Relaxed surfaces of FeCo2N3 (Imm2)

Miller indices refer to the conventional cell with roughly a = 3.0 Å, b = 9.0 Å, c = 4.2 Å. A slab's termination, or an adsorbate's site, needn't be the most stable one. Unless it was free, the lattice is the bulk crystal's, which may come from another functional.

A (051) slab (14 Co, 7 Fe and 21 N atoms, net moment 8 μB), relaxed in r2SCAN with the first 16 atoms held:
42
Lattice="2.9676 0 0 1.4838 11.6054 0 0 0 25.4723" pbc="T T F"
N 1.484 11.237 10.685
Fe 1.484 7.576 10.798
N 2.968 8.541 11.199
Co 2.968 5.162 11.328
N 1.484 6.121 11.827
Co 1.484 2.561 12.002
N 2.968 3.592 12.329
Fe 1.484 11.536 12.442
N 1.484 0.895 12.842
Co 2.968 9.121 12.971
N 1.484 10.081 13.471
Co 1.484 6.52 13.646
N 2.968 7.551 13.973
Fe 2.968 3.89 14.086
N 1.484 4.855 14.486
Co 1.484 1.476 14.615
Co 2.968 2.4 7.179
N 1.484 3.339 7.328
Fe 2.968 11.29 7.645
N 2.968 0.695 7.791
Co 1.484 8.792 8.166
N 2.968 9.708 8.462
Co 2.968 6.257 8.843
N 1.484 7.222 9.011
Fe 1.484 3.648 9.061
N 2.968 4.581 9.548
Co 2.968 1.213 9.632
N 1.484 2.211 10.141
Co 2.968 10.187 10.293
N 2.968 2.439 15.112
Co 1.484 10.469 15.298
N 2.968 11.527 15.624
Fe 2.968 7.799 15.763
N 1.484 8.781 16.149
Co 1.484 5.335 16.289
N 2.968 6.294 16.642
Co 2.968 2.889 16.887
N 1.484 3.807 17.197
Fe 1.484 0.285 17.381
N 2.968 1.244 17.691
Co 1.484 9.643 17.761
N 2.968 10.396 18.311
